Relaxed crystal structures

CsNi2S2 (I4/mmm), relaxed in PBE:
{"group": "I4/mmm", "cell": {"a": 3.895, "c": 13.787}, "sites": [["Cs", "2a", 0, 0, 0], ["Ni", "4d", 0, 0.5, 0.25], ["S", "4e", 0, 0, 0.3342]]}

KNi5TlS2 (P4/mmm), relaxed in PBE:
{"group": "P4/mmm", "cell": {"a": 3.724, "c": 10.533}, "sites": [["Tl", "1a", 0, 0, 0], ["Ni", "1c", 0.5, 0.5, 0], ["Ni", "4i", 0, 0.5, 0.1969], ["S", "2g", 0, 0, 0.3103], ["K", "1d", 0.5, 0.5, 0.5]]}

CsNi4S4 (Cmmm), relaxed in PBE:
{"group": "Cmmm", "cell": {"a": 5.406, "b": 14.384, "c": 5.405}, "sites": [["Cs", "2a", 0, 0, 0], ["Ni", "8m", 0.25, 0.25, 0.2491], ["S", "4i", 0, 0.3304, 0], ["S", "4j", 0, 0.1706, 0.5]]}

RbNi3S3 (Fmmm), relaxed in PBE:
{"group": "Fmmm", "cell": {"a": 5.339, "b": 16.105, "c": 13.762}, "sites": [["Rb", "8h", 0, 0.3496, 0], ["Ni", "8f", 0.25, 0.25, 0.25], ["Ni", "16k", 0.25, 0.086, 0.25], ["S", "8i", 0, 0, 0.3315], ["S", "16m", 0, 0.3325, 0.3412]]}

Ni3Tl2S2 (R-3m), relaxed in PBE:
{"group": "R-3m", "cell": {"a": 5.551, "c": 14.08}, "sites": [["Tl", "3a", 0, 0, 0], ["Tl", "3b", 0, 0, 0.5], ["Ni", "9d", 0.5, 0, 0.5], ["S", "6c", 0, 0, 0.2708]]}

K2Ni3S2 (R-3m), relaxed in PBE:
{"group": "R-3m", "cell": {"a": 5.238, "c": 21.317}, "sites": [["K", "6c", 0, 0, 0.3976], ["Ni", "9d", 0.5, 0, 0.5], ["S", "6c", 0, 0, 0.2387]]}

CsNi2S4 (R-3m), relaxed in PBE:
{"group": "R-3m", "cell": {"a": 6.823, "c": 24.373}, "sites": [["Cs", "6c", 0, 0, 0.1657], ["Ni", "3a", 0, 0, 0], ["Ni", "9e", 0.5, 0, 0], ["S", "6c", 0, 0, 0.3827], ["S", "18h", 0.8325, 0.1675, 0.048]]}

CsNi4S4 (R-3m), relaxed in PBE:
{"group": "R-3m", "cell": {"a": 7.249, "c": 25.863}, "sites": [["Cs", "6c", 0, 0, 0.1633], ["Ni", "6c", 0, 0, 0.3054], ["Ni", "18h", 0.8332, 0.1668, 0.9702], ["S", "6c", 0, 0, 0.3921], ["S", "18h", 0.8324, 0.1676, 0.0579]]}
